Relaxed structures from a DFT study of the reaction SiHCl(g) + H* → SiH2Cl* (insertion in a surface bond) at a surface Si atom that is rebonded to a step on H-covered Si(001)-2×1 with rebonded SB steps

They can include metastable forms and reference structures, such as a clean host or a free molecule. Learned potentials proposed many of the starting structures, and made any amorphous part.

A slab (ClH93Si205), relaxed in r2SCAN+rVV10 with the first 128 atoms held:
299
Lattice="15.3748 0 0 0 30.7495 0 0 0 25" pbc="T T F"
H 1.922 0.789 6
H 5.766 0.789 6
H 9.609 0.789 6
H 13.453 0.789 6
H 1.922 3.055 6
H 5.766 3.055 6
H 9.609 3.055 6
H 13.453 3.055 6
H 1.922 4.633 6
H 5.766 4.633 6
H 9.609 4.633 6
H 13.453 4.633 6
H 1.922 6.899 6
H 5.766 6.899 6
H 9.609 6.899 6
H 13.453 6.899 6
H 1.922 8.476 6
H 5.766 8.476 6
H 9.609 8.476 6
H 13.453 8.476 6
H 1.922 10.742 6
H 5.766 10.742 6
H 9.609 10.742 6
H 13.453 10.742 6
H 1.922 12.32 6
H 5.766 12.32 6
H 9.609 12.32 6
H 13.453 12.32 6
H 1.922 14.586 6
H 5.766 14.586 6
H 9.609 14.586 6
H 13.453 14.586 6
H 1.922 16.164 6
H 5.766 16.164 6
H 9.609 16.164 6
H 13.453 16.164 6
H 1.922 18.43 6
H 5.766 18.43 6
H 9.609 18.43 6
H 13.453 18.43 6
H 1.922 20.007 6
H 5.766 20.007 6
H 9.609 20.007 6
H 13.453 20.007 6
H 1.922 22.273 6
H 5.766 22.273 6
H 9.609 22.273 6
H 13.453 22.273 6
H 1.922 23.851 6
H 5.766 23.851 6
H 9.609 23.851 6
H 13.453 23.851 6
H 1.922 26.117 6
H 5.766 26.117 6
H 9.609 26.117 6
H 13.453 26.117 6
H 1.922 27.695 6
H 5.766 27.695 6
H 9.609 27.695 6
H 13.453 27.695 6
H 1.922 29.961 6
H 5.766 29.961 6
H 9.609 29.961 6
H 13.453 29.961 6
Si 1.922 1.922 6.968
Si 5.766 1.922 6.968
Si 9.609 1.922 6.968
Si 13.453 1.922 6.968
Si 1.922 5.766 6.968
Si 5.766 5.766 6.968
Si 9.609 5.766 6.968
Si 13.453 5.766 6.968
Si 1.922 9.609 6.968
Si 5.766 9.609 6.968
Si 9.609 9.609 6.968
Si 13.453 9.609 6.968
Si 1.922 13.453 6.968
Si 5.766 13.453 6.968
Si 9.609 13.453 6.968
Si 13.453 13.453 6.968
Si 1.922 17.297 6.968
Si 5.766 17.297 6.968
Si 9.609 17.297 6.968
Si 13.453 17.297 6.968
Si 1.922 21.14 6.968
Si 5.766 21.14 6.968
Si 9.609 21.14 6.968
Si 13.453 21.14 6.968
Si 1.922 24.984 6.968
Si 5.766 24.984 6.968
Si 9.609 24.984 6.968
Si 13.453 24.984 6.968
Si 1.922 28.828 6.968
Si 5.766 28.828 6.968
Si 9.609 28.828 6.968
Si 13.453 28.828 6.968
Si 0 1.922 8.327
Si 3.844 1.922 8.327
Si 7.687 1.922 8.327
Si 11.531 1.922 8.327
Si 0 5.766 8.327
Si 3.844 5.766 8.327
Si 7.687 5.766 8.327
Si 11.531 5.766 8.327
Si 0 9.609 8.327
Si 3.844 9.609 8.327
Si 7.687 9.609 8.327
Si 11.531 9.609 8.327
Si 0 13.453 8.327
Si 3.844 13.453 8.327
Si 7.687 13.453 8.327
Si 11.531 13.453 8.327
Si 0 17.297 8.327
Si 3.844 17.297 8.327
Si 7.687 17.297 8.327
Si 11.531 17.297 8.327
Si 0 21.14 8.327
Si 3.844 21.14 8.327
Si 7.687 21.14 8.327
Si 11.531 21.14 8.327
Si 0 24.984 8.327
Si 3.844 24.984 8.327
Si 7.687 24.984 8.327
Si 11.531 24.984 8.327
Si 0 28.828 8.327
Si 3.844 28.828 8.327
Si 7.687 28.828 8.327
Si 11.531 28.828 8.327
Si 0 3.843 9.63
Si 3.844 3.843 9.63
Si 7.688 3.843 9.63
Si 11.531 3.843 9.63
Si 3.856 11.526 9.613
Si 7.675 11.526 9.613
Si 11.539 11.53 9.623
Si 15.367 11.53 9.623
Si 3.863 26.911 9.615
Si 7.668 26.911 9.615
Si 11.551 26.911 9.615
Si 15.355 26.911 9.615
Si 3.863 15.382 9.669
Si 7.669 15.382 9.669
Si 11.547 15.376 9.677
Si 15.359 15.376 9.677
Si 3.878 19.219 9.712
Si 7.653 19.219 9.712
Si 11.564 19.222 9.705
Si 15.342 19.222 9.705
Si 3.869 23.057 9.668
Si 7.662 23.057 9.668
Si 11.556 23.057 9.668
Si 15.35 23.057 9.668
Si 3.844 7.713 9.789
Si 7.688 7.713 9.789
Si 11.535 7.715 9.791
Si 15.371 7.715 9.791
Si 3.846 30.719 9.794
Si 7.685 30.719 9.794
Si 11.533 30.719 9.794
Si 15.373 30.719 9.794
Si 1.922 3.841 10.943
Si 5.766 3.838 10.944
Si 9.609 3.841 10.943
Si 13.453 3.843 10.944
Si 1.935 11.506 10.896
Si 9.596 11.506 10.896
Si 5.766 11.558 10.937
Si 13.453 11.574 10.949
Si 1.922 26.941 10.868
Si 9.609 26.941 10.868
Si 1.931 15.371 10.979
Si 9.6 15.371 10.979
Si 1.92 19.225 11
Si 9.611 19.225 11
Si 1.922 23.059 10.951
Si 9.609 23.059 10.951
Si 5.766 26.857 10.957
Si 13.453 26.86 10.957
Si 5.766 15.44 11.058
Si 13.453 15.429 11.07
Si 5.766 23.009 11.073
Si 13.453 23.014 11.07
Si 1.918 7.748 11.227
Si 9.613 7.748 11.227
Si 5.766 7.759 11.229
Si 13.453 7.774 11.243
Si 5.766 19.217 11.18
Si 13.453 19.23 11.162
Si 1.922 30.679 11.233
Si 5.766 30.658 11.244
Si 9.609 30.679 11.233
Si 13.453 30.66 11.244
Si 1.942 13.392 12.222
Si 9.589 13.392 12.222
Si 1.922 25.046 12.16
Si 9.609 25.046 12.16
Si 5.765 13.467 12.278
Si 13.453 13.463 12.322
Si 1.916 17.281 12.3
Si 9.615 17.281 12.3
Si 1.921 21.172 12.302
Si 9.61 21.172 12.302
Si 5.766 24.968 12.338
Si 13.453 24.97 12.337
Si 1.922 2.008 12.428
Si 5.766 2 12.427
Si 9.609 2.008 12.428
Si 13.453 2.003 12.426
Si 1.921 5.673 12.427
Si 5.766 5.676 12.423
Si 9.61 5.673 12.427
Si 13.453 5.682 12.427
Si 1.913 9.83 12.525
Si 9.618 9.83 12.526
Si 5.766 9.853 12.528
Si 13.453 17.288 12.537
Si 1.922 28.59 12.524
Si 9.609 28.59 12.524
Si 13.453 9.875 12.555
Si 5.766 17.269 12.567
Si 5.766 21.167 12.559
Si 13.453 21.171 12.551
Si 5.766 28.558 12.558
Si 13.453 28.56 12.559
Si 3.845 2.636 13.642
Si 7.686 2.636 13.642
Si 11.533 2.637 13.642
Si 15.373 2.637 13.642
Si 3.845 5.047 13.64
Si 7.686 5.048 13.64
Si 11.533 5.048 13.642
Si 15.373 5.048 13.642
Si 0.047 13.124 13.573
Si 11.483 13.125 13.572
Si 0.062 25.307 13.566
Si 3.781 25.308 13.567
Si 7.75 25.308 13.567
Si 11.469 25.307 13.566
Si 0.018 10.626 13.738
Si 3.824 10.579 13.72
Si 7.707 10.579 13.72
Si 11.513 10.627 13.738
Si 3.867 13.074 13.671
Si 7.663 13.075 13.671
Si 0.024 27.805 13.736
Si 3.82 27.805 13.735
Si 7.711 27.805 13.735
Si 11.507 27.805 13.736
Si 0.102 17.199 13.791
Si 3.714 17.211 13.805
Si 7.817 17.21 13.805
Si 11.429 17.199 13.791
Si 0.114 21.265 13.8
Si 3.726 21.269 13.804
Si 7.805 21.269 13.804
Si 11.417 21.265 13.8
Si 0.65 15.081 14.885
Si 3.056 15.14 14.904
Si 8.475 15.139 14.904
Si 10.881 15.081 14.885
Si 0.71 23.376 14.9
Si 3.13 23.379 14.901
Si 8.401 23.379 14.901
Si 10.821 23.376 14.9
H -0.001 2.11 15.039
H 3.843 2.111 15.039
H 7.688 2.111 15.039
H 11.532 2.11 15.039
H 0 5.575 15.039
H 3.845 5.576 15.037
H 7.686 5.576 15.037
H 11.531 5.575 15.039
Si 0.706 19.23 14.979
Si 3.12 19.241 14.984
Si 8.411 19.24 14.984
Si 10.825 19.23 14.979
H 0.03 10.133 15.147
H 3.832 10.085 15.129
H 7.699 10.086 15.129
H 11.501 10.133 15.147
H 0.04 28.296 15.145
H 3.804 28.296 15.145
H 7.727 28.296 15.145
H 11.491 28.296 15.145
H 5.765 14.968 15.218
Si 5.765 13.465 15.289
H 0.176 15.089 16.302
H 8.059 15.149 16.34
H 11.355 15.089 16.302
H 3.47 15.151 16.341
H 0.223 23.373 16.312
H 3.615 23.375 16.314
H 7.916 23.375 16.314
H 11.308 23.373 16.312
H 0.207 19.226 16.387
H 3.615 19.231 16.393
H 7.915 19.231 16.393
H 11.324 19.226 16.387
Cl 5.758 13.072 17.336

A slab (ClH93Si205), relaxed in r2SCAN+rVV10 with the first 128 atoms held:
299
Lattice="15.3748 0 0 0 30.7495 0 0 0 25" pbc="T T F"
H 1.922 0.789 6
H 5.766 0.789 6
H 9.609 0.789 6
H 13.453 0.789 6
H 1.922 3.055 6
H 5.766 3.055 6
H 9.609 3.055 6
H 13.453 3.055 6
H 1.922 4.633 6
H 5.766 4.633 6
H 9.609 4.633 6
H 13.453 4.633 6
H 1.922 6.899 6
H 5.766 6.899 6
H 9.609 6.899 6
H 13.453 6.899 6
H 1.922 8.476 6
H 5.766 8.476 6
H 9.609 8.476 6
H 13.453 8.476 6
H 1.922 10.742 6
H 5.766 10.742 6
H 9.609 10.742 6
H 13.453 10.742 6
H 1.922 12.32 6
H 5.766 12.32 6
H 9.609 12.32 6
H 13.453 12.32 6
H 1.922 14.586 6
H 5.766 14.586 6
H 9.609 14.586 6
H 13.453 14.586 6
H 1.922 16.164 6
H 5.766 16.164 6
H 9.609 16.164 6
H 13.453 16.164 6
H 1.922 18.43 6
H 5.766 18.43 6
H 9.609 18.43 6
H 13.453 18.43 6
H 1.922 20.007 6
H 5.766 20.007 6
H 9.609 20.007 6
H 13.453 20.007 6
H 1.922 22.273 6
H 5.766 22.273 6
H 9.609 22.273 6
H 13.453 22.273 6
H 1.922 23.851 6
H 5.766 23.851 6
H 9.609 23.851 6
H 13.453 23.851 6
H 1.922 26.117 6
H 5.766 26.117 6
H 9.609 26.117 6
H 13.453 26.117 6
H 1.922 27.695 6
H 5.766 27.695 6
H 9.609 27.695 6
H 13.453 27.695 6
H 1.922 29.961 6
H 5.766 29.961 6
H 9.609 29.961 6
H 13.453 29.961 6
Si 1.922 1.922 6.968
Si 5.766 1.922 6.968
Si 9.609 1.922 6.968
Si 13.453 1.922 6.968
Si 1.922 5.766 6.968
Si 5.766 5.766 6.968
Si 9.609 5.766 6.968
Si 13.453 5.766 6.968
Si 1.922 9.609 6.968
Si 5.766 9.609 6.968
Si 9.609 9.609 6.968
Si 13.453 9.609 6.968
Si 1.922 13.453 6.968
Si 5.766 13.453 6.968
Si 9.609 13.453 6.968
Si 13.453 13.453 6.968
Si 1.922 17.297 6.968
Si 5.766 17.297 6.968
Si 9.609 17.297 6.968
Si 13.453 17.297 6.968
Si 1.922 21.14 6.968
Si 5.766 21.14 6.968
Si 9.609 21.14 6.968
Si 13.453 21.14 6.968
Si 1.922 24.984 6.968
Si 5.766 24.984 6.968
Si 9.609 24.984 6.968
Si 13.453 24.984 6.968
Si 1.922 28.828 6.968
Si 5.766 28.828 6.968
Si 9.609 28.828 6.968
Si 13.453 28.828 6.968
Si 0 1.922 8.327
Si 3.844 1.922 8.327
Si 7.687 1.922 8.327
Si 11.531 1.922 8.327
Si 0 5.766 8.327
Si 3.844 5.766 8.327
Si 7.687 5.766 8.327
Si 11.531 5.766 8.327
Si 0 9.609 8.327
Si 3.844 9.609 8.327
Si 7.687 9.609 8.327
Si 11.531 9.609 8.327
Si 0 13.453 8.327
Si 3.844 13.453 8.327
Si 7.687 13.453 8.327
Si 11.531 13.453 8.327
Si 0 17.297 8.327
Si 3.844 17.297 8.327
Si 7.687 17.297 8.327
Si 11.531 17.297 8.327
Si 0 21.14 8.327
Si 3.844 21.14 8.327
Si 7.687 21.14 8.327
Si 11.531 21.14 8.327
Si 0 24.984 8.327
Si 3.844 24.984 8.327
Si 7.687 24.984 8.327
Si 11.531 24.984 8.327
Si 0 28.828 8.327
Si 3.844 28.828 8.327
Si 7.687 28.828 8.327
Si 11.531 28.828 8.327
Si -0.001 3.844 9.63
Si 3.843 3.844 9.63
Si 7.689 3.844 9.634
Si 11.526 3.845 9.633
Si 3.861 11.528 9.613
Si 7.67 11.526 9.616
Si 11.556 11.529 9.613
Si 15.356 11.527 9.615
Si 3.863 26.91 9.616
Si 7.668 26.911 9.616
Si 11.551 26.911 9.616
Si 15.355 26.911 9.615
Si 3.872 15.379 9.672
Si 7.663 15.38 9.671
Si 11.554 15.38 9.672
Si 15.351 15.381 9.668
Si 3.877 19.219 9.711
Si 7.655 19.219 9.711
Si 11.565 19.219 9.71
Si 15.343 19.219 9.711
Si 3.869 23.057 9.669
Si 7.663 23.057 9.669
Si 11.556 23.057 9.669
Si 15.35 23.057 9.669
Si 3.841 7.713 9.786
Si 7.688 7.716 9.795
Si 11.534 7.714 9.791
Si 15.371 7.717 9.795
Si 3.845 30.719 9.794
Si 7.685 30.719 9.795
Si 11.533 30.719 9.794
Si 15.373 30.719 9.794
Si 1.921 3.843 10.944
Si 5.764 3.84 10.945
Si 13.451 3.843 10.944
Si 1.922 11.497 10.869
Si 9.616 11.507 10.865
Si 1.922 26.94 10.869
Si 9.609 26.941 10.869
Si 9.607 3.851 10.957
Si 5.763 11.588 10.953
Si 13.455 11.582 10.958
Si 1.923 15.381 10.953
Si 9.606 15.381 10.959
Si 1.923 19.218 11.006
Si 9.61 19.221 11.005
Si 1.922 23.056 10.953
Si 9.61 23.057 10.952
Si 5.766 26.857 10.957
Si 13.453 26.858 10.957
Si 5.769 15.425 11.081
Si 13.455 15.432 11.071
Si 5.766 23.009 11.073
Si 13.453 23.01 11.072
Si 9.617 7.745 11.235
Si 1.921 7.754 11.232
Si 5.756 7.761 11.229
Si 13.451 7.775 11.246
Si 5.766 19.219 11.174
Si 13.454 19.22 11.173
Si 1.922 30.679 11.234
Si 5.764 30.658 11.244
Si 9.609 30.68 11.234
Si 13.453 30.659 11.244
Si 1.923 13.394 12.161
Si 9.606 13.393 12.175
Si 1.922 25.043 12.161
Si 9.609 25.044 12.161
Si 13.457 13.475 12.335
Si 1.923 17.269 12.304
Si 9.611 17.273 12.305
Si 1.922 21.168 12.304
Si 9.61 21.17 12.303
Si 5.766 24.967 12.338
Si 13.453 24.967 12.338
Si 1.921 2.009 12.429
Si 5.765 2.001 12.428
Si 9.608 2.009 12.432
Si 13.452 2.002 12.424
Si 1.92 5.676 12.429
Si 5.759 5.684 12.427
Si 13.449 5.681 12.428
Si 5.773 13.465 12.353
Si 9.612 5.683 12.456
Si 1.92 9.845 12.523
Si 9.654 9.836 12.494
Si 5.729 9.852 12.516
Si 1.922 28.588 12.525
Si 9.609 28.589 12.524
Si 13.453 9.881 12.557
Si 5.767 17.274 12.559
Si 13.455 17.275 12.555
Si 5.766 21.165 12.556
Si 13.454 21.166 12.555
Si 5.765 28.557 12.559
Si 13.453 28.558 12.559
Si 3.844 2.637 13.643
Si 7.683 2.633 13.645
Si 11.534 2.632 13.643
Si 15.372 2.637 13.641
Si 3.842 5.048 13.644
Si 15.371 5.048 13.642
Si 7.674 5.057 13.644
Si 7.707 10.553 13.63
Si 0.064 13.134 13.567
Si 3.781 13.133 13.569
Si 7.755 13.141 13.603
Si 11.475 13.143 13.567
Si 0.063 25.304 13.567
Si 3.781 25.303 13.567
Si 7.75 25.305 13.567
Si 11.469 25.305 13.566
Si 11.538 5.043 13.658
Si 0.024 10.635 13.736
Si 3.818 10.633 13.735
Si 11.518 10.651 13.744
Si 0.024 27.802 13.736
Si 3.82 27.802 13.736
Si 7.711 27.804 13.736
Si 11.507 27.804 13.735
Si 0.117 17.181 13.804
Si 3.729 17.181 13.805
Si 7.806 17.192 13.806
Si 11.419 17.187 13.803
Si 0.116 21.257 13.803
Si 3.728 21.257 13.804
Si 7.804 21.261 13.803
Si 11.416 21.26 13.803
Si 7.686 8.16 14.741
Si 0.712 15.068 14.901
Si 3.132 15.068 14.903
Si 8.408 15.087 14.91
Si 10.828 15.077 14.903
Si 0.712 23.37 14.9
Si 3.132 23.37 14.9
Si 8.4 23.374 14.901
Si 10.82 23.373 14.9
H 3.842 2.11 15.04
H 7.681 2.101 15.041
H 11.536 2.099 15.038
H 15.372 2.111 15.038
H 3.845 5.577 15.041
H 15.373 5.575 15.039
Si 0.715 19.219 14.98
Si 3.13 19.22 14.981
Si 8.405 19.227 14.982
Si 10.819 19.224 14.981
H 7.641 5.533 15.066
H 11.557 5.553 15.058
H 7.666 10.045 15.102
H 0.04 10.143 15.145
H 3.819 10.131 15.14
H 0.039 28.293 15.146
H 3.804 28.293 15.146
H 7.727 28.294 15.145
H 11.491 28.294 15.145
H 11.506 10.169 15.153
Cl 9.478 7.93 15.827
H 6.695 8.186 15.885
H 0.226 15.067 16.314
H 3.617 15.067 16.316
H 7.925 15.091 16.323
H 11.317 15.077 16.315
H 0.227 23.369 16.313
H 3.618 23.369 16.313
H 7.914 23.372 16.313
H 11.306 23.371 16.313
H 0.221 19.219 16.39
H 3.623 19.219 16.391
H 7.911 19.225 16.392
H 11.314 19.223 16.39

A slab (ClH93Si205), relaxed in r2SCAN+rVV10 with the first 128 atoms held:
299
Lattice="15.3748 0 0 0 30.7495 0 0 0 25" pbc="T T F"
H 1.922 0.789 6
H 5.766 0.789 6
H 9.609 0.789 6
H 13.453 0.789 6
H 1.922 3.055 6
H 5.766 3.055 6
H 9.609 3.055 6
H 13.453 3.055 6
H 1.922 4.633 6
H 5.766 4.633 6
H 9.609 4.633 6
H 13.453 4.633 6
H 1.922 6.899 6
H 5.766 6.899 6
H 9.609 6.899 6
H 13.453 6.899 6
H 1.922 8.476 6
H 5.766 8.476 6
H 9.609 8.476 6
H 13.453 8.476 6
H 1.922 10.742 6
H 5.766 10.742 6
H 9.609 10.742 6
H 13.453 10.742 6
H 1.922 12.32 6
H 5.766 12.32 6
H 9.609 12.32 6
H 13.453 12.32 6
H 1.922 14.586 6
H 5.766 14.586 6
H 9.609 14.586 6
H 13.453 14.586 6
H 1.922 16.164 6
H 5.766 16.164 6
H 9.609 16.164 6
H 13.453 16.164 6
H 1.922 18.43 6
H 5.766 18.43 6
H 9.609 18.43 6
H 13.453 18.43 6
H 1.922 20.007 6
H 5.766 20.007 6
H 9.609 20.007 6
H 13.453 20.007 6
H 1.922 22.273 6
H 5.766 22.273 6
H 9.609 22.273 6
H 13.453 22.273 6
H 1.922 23.851 6
H 5.766 23.851 6
H 9.609 23.851 6
H 13.453 23.851 6
H 1.922 26.117 6
H 5.766 26.117 6
H 9.609 26.117 6
H 13.453 26.117 6
H 1.922 27.695 6
H 5.766 27.695 6
H 9.609 27.695 6
H 13.453 27.695 6
H 1.922 29.961 6
H 5.766 29.961 6
H 9.609 29.961 6
H 13.453 29.961 6
Si 1.922 1.922 6.968
Si 5.766 1.922 6.968
Si 9.609 1.922 6.968
Si 13.453 1.922 6.968
Si 1.922 5.766 6.968
Si 5.766 5.766 6.968
Si 9.609 5.766 6.968
Si 13.453 5.766 6.968
Si 1.922 9.609 6.968
Si 5.766 9.609 6.968
Si 9.609 9.609 6.968
Si 13.453 9.609 6.968
Si 1.922 13.453 6.968
Si 5.766 13.453 6.968
Si 9.609 13.453 6.968
Si 13.453 13.453 6.968
Si 1.922 17.297 6.968
Si 5.766 17.297 6.968
Si 9.609 17.297 6.968
Si 13.453 17.297 6.968
Si 1.922 21.14 6.968
Si 5.766 21.14 6.968
Si 9.609 21.14 6.968
Si 13.453 21.14 6.968
Si 1.922 24.984 6.968
Si 5.766 24.984 6.968
Si 9.609 24.984 6.968
Si 13.453 24.984 6.968
Si 1.922 28.828 6.968
Si 5.766 28.828 6.968
Si 9.609 28.828 6.968
Si 13.453 28.828 6.968
Si 0 1.922 8.327
Si 3.844 1.922 8.327
Si 7.687 1.922 8.327
Si 11.531 1.922 8.327
Si 0 5.766 8.327
Si 3.844 5.766 8.327
Si 7.687 5.766 8.327
Si 11.531 5.766 8.327
Si 0 9.609 8.327
Si 3.844 9.609 8.327
Si 7.687 9.609 8.327
Si 11.531 9.609 8.327
Si 0 13.453 8.327
Si 3.844 13.453 8.327
Si 7.687 13.453 8.327
Si 11.531 13.453 8.327
Si 0 17.297 8.327
Si 3.844 17.297 8.327
Si 7.687 17.297 8.327
Si 11.531 17.297 8.327
Si 0 21.14 8.327
Si 3.844 21.14 8.327
Si 7.687 21.14 8.327
Si 11.531 21.14 8.327
Si 0 24.984 8.327
Si 3.844 24.984 8.327
Si 7.687 24.984 8.327
Si 11.531 24.984 8.327
Si 0 28.828 8.327
Si 3.844 28.828 8.327
Si 7.687 28.828 8.327
Si 11.531 28.828 8.327
Si 0.002 3.844 9.63
Si 3.846 3.844 9.632
Si 7.686 3.844 9.632
Si 11.531 3.844 9.63
Si 3.864 11.526 9.617
Si 7.664 11.526 9.616
Si 11.553 11.526 9.614
Si 15.354 11.527 9.614
Si 3.863 26.911 9.616
Si 7.668 26.911 9.616
Si 11.551 26.911 9.616
Si 15.355 26.911 9.616
Si 3.868 15.381 9.669
Si 7.662 15.381 9.669
Si 11.559 15.382 9.667
Si 15.35 15.381 9.668
Si 3.877 19.218 9.711
Si 7.655 19.218 9.711
Si 11.564 19.219 9.711
Si 15.342 19.219 9.711
Si 3.869 23.057 9.669
Si 7.662 23.057 9.669
Si 11.556 23.057 9.669
Si 15.35 23.057 9.669
Si 3.845 7.716 9.795
Si 7.682 7.717 9.794
Si 11.533 7.717 9.794
Si 15.373 7.717 9.794
Si 3.845 30.719 9.794
Si 7.685 30.719 9.794
Si 11.534 30.718 9.794
Si 15.373 30.719 9.794
Si 1.923 3.844 10.945
Si 9.61 3.843 10.944
Si 13.454 3.843 10.944
Si 1.92 11.499 10.866
Si 9.608 11.504 10.863
Si 9.612 15.389 10.948
Si 1.922 26.94 10.869
Si 9.609 26.94 10.869
Si 5.766 3.848 10.951
Si 5.766 11.57 10.967
Si 13.453 11.579 10.959
Si 1.921 15.382 10.953
Si 1.922 19.219 11.006
Si 9.61 19.221 11.006
Si 1.922 23.056 10.953
Si 9.609 23.057 10.952
Si 5.766 26.857 10.958
Si 13.453 26.858 10.958
Si 5.765 15.427 11.074
Si 13.454 15.429 11.073
Si 5.765 23.009 11.073
Si 13.453 23.01 11.073
Si 9.607 7.749 11.23
Si 1.921 7.755 11.234
Si 5.764 7.766 11.249
Si 13.452 7.776 11.245
Si 5.766 19.218 11.174
Si 13.454 19.22 11.174
Si 1.922 30.68 11.234
Si 5.765 30.659 11.244
Si 9.611 30.678 11.232
Si 13.453 30.66 11.245
Si 1.921 13.395 12.159
Si 9.618 13.403 12.154
Si 1.922 25.044 12.161
Si 9.609 25.044 12.161
Si 5.758 13.468 12.34
Si 13.455 13.471 12.338
Si 1.922 17.27 12.304
Si 9.611 17.272 12.304
Si 1.922 21.168 12.304
Si 9.61 21.17 12.304
Si 5.766 24.967 12.338
Si 13.453 24.967 12.338
Si 1.923 2.01 12.429
Si 5.765 2.002 12.425
Si 9.611 2.007 12.425
Si 13.454 2.004 12.426
Si 1.925 5.676 12.431
Si 5.769 5.683 12.446
Si 9.607 5.673 12.433
Si 13.454 5.682 12.427
Si 1.919 9.85 12.517
Si 9.614 9.846 12.51
Si 1.922 28.588 12.525
Si 9.61 28.588 12.524
Si 5.737 9.856 12.569
Si 13.45 9.878 12.56
Si 5.764 17.272 12.557
Si 13.455 17.274 12.555
Si 5.765 21.165 12.556
Si 13.454 21.166 12.555
Si 5.765 28.558 12.558
Si 13.453 28.558 12.559
Si 0 2.638 13.641
Si 3.846 2.637 13.643
Si 7.688 2.629 13.637
Si 11.533 2.637 13.64
Si 0 5.049 13.642
Si 11.533 5.048 13.642
Si 0.063 13.133 13.567
Si 3.775 13.13 13.572
Si 11.47 13.137 13.567
Si 7.758 13.167 13.558
Si 0.063 25.304 13.567
Si 3.781 25.304 13.567
Si 7.75 25.305 13.567
Si 11.469 25.304 13.566
Si 3.844 5.049 13.653
Si 7.691 5.037 13.654
Si 0.023 10.634 13.734
Si 3.803 10.636 13.749
Si 11.502 10.638 13.735
Si 7.693 10.683 13.668
Si 0.024 27.803 13.736
Si 3.82 27.803 13.736
Si 7.711 27.803 13.736
Si 11.507 27.803 13.736
Si 0.116 17.181 13.804
Si 3.727 17.18 13.805
Si 7.804 17.187 13.803
Si 11.418 17.184 13.803
Si 0.116 21.257 13.804
Si 3.728 21.257 13.804
Si 7.803 21.259 13.803
Si 11.416 21.259 13.803
Si 0.71 15.067 14.901
Si 3.131 15.066 14.902
Si 8.407 15.082 14.909
Si 10.826 15.071 14.902
Si 0.712 23.371 14.9
Si 3.133 23.37 14.9
Si 8.399 23.372 14.9
Si 10.82 23.372 14.9
H 0 2.111 15.039
H 3.844 2.105 15.038
H 7.69 2.097 15.033
H 11.532 2.11 15.038
H -0.001 5.575 15.04
H 11.533 5.574 15.04
Si 0.714 19.219 14.981
Si 3.129 19.219 14.981
Si 8.404 19.223 14.981
Si 10.818 19.222 14.981
H 7.711 5.534 15.059
H 3.834 5.568 15.052
H 0.043 10.142 15.144
H 8.168 10.105 15.14
H 11.474 10.144 15.143
H 0.04 28.293 15.146
H 3.804 28.293 15.146
H 7.727 28.294 15.145
H 11.491 28.293 15.146
H 3.749 10.147 15.153
Cl 6.125 8.15 15.574
H 6.128 10.938 15.599
Si 7.022 9.931 16.33
H 0.224 15.067 16.313
H 3.616 15.066 16.315
H 7.913 15.068 16.319
H 11.312 15.069 16.314
H 0.227 23.369 16.313
H 3.617 23.369 16.313
H 7.914 23.37 16.313
H 11.305 23.37 16.313
H 0.22 19.219 16.39
H 3.623 19.219 16.39
H 7.909 19.22 16.391
H 11.312 19.22 16.39
